Relaxed structures: F-43m NbRuSb(110) on Pn-3m Cu2O(110)

1 cell of NbRuSb(110) on 1 of Cu2O(110), with [1-10] along [001]; the film is strained by −2.5% and −2.5% in the plane and +2.6% along its normal. The learned potential PET-MAD placed the film on the substrate, for up to three pairs of terminations. DFT then relaxed up to 6 Å on each side of the interface, with the rest of the substrate held and the rest of the film rigid, and the same atoms of each slab alone.

The strained slab of F-43m NbRuSb(110) alone (11 Nb, 11 Ru and 11 Sb atoms), relaxed in r2SCAN+rVV10:
33
Lattice="4.2398 0 0 0 5.996 0 0 0 35.84" pbc="T T F"
Sb 2.13 0.082 6.555
Ru 0.01 1.781 6.938
Nb 2.13 3.242 6.95
Nb 0.01 0.331 8.949
Ru 2.13 4.774 8.992
Sb 0.01 3.281 9.069
Sb 2.13 0.251 11.219
Ru 0.01 1.803 11.247
Nb 2.13 3.296 11.252
Nb 0.011 0.294 13.458
Sb 0.01 3.251 13.462
Ru 2.13 4.8 13.461
Sb 2.13 0.253 15.694
Ru 0.01 1.802 15.692
Nb 2.131 3.292 15.689
Nb 0.011 0.294 17.92
Sb 0.01 3.251 17.925
Ru 2.13 4.8 17.924
Sb 2.13 0.253 20.156
Ru 0.01 1.802 20.155
Nb 2.131 3.292 20.152
Nb 0.011 0.294 22.383
Sb 0.01 3.251 22.387
Ru 2.13 4.8 22.386
Sb 2.129 0.246 24.631
Ru 0.008 1.796 24.59
Nb 2.13 3.282 24.585
Sb 0.008 3.251 26.786
Ru 2.127 4.758 26.833
Nb 0.009 0.292 26.888
Ru 0.01 1.794 28.924
Nb 2.129 3.235 28.927
Sb 2.129 0.139 29.226
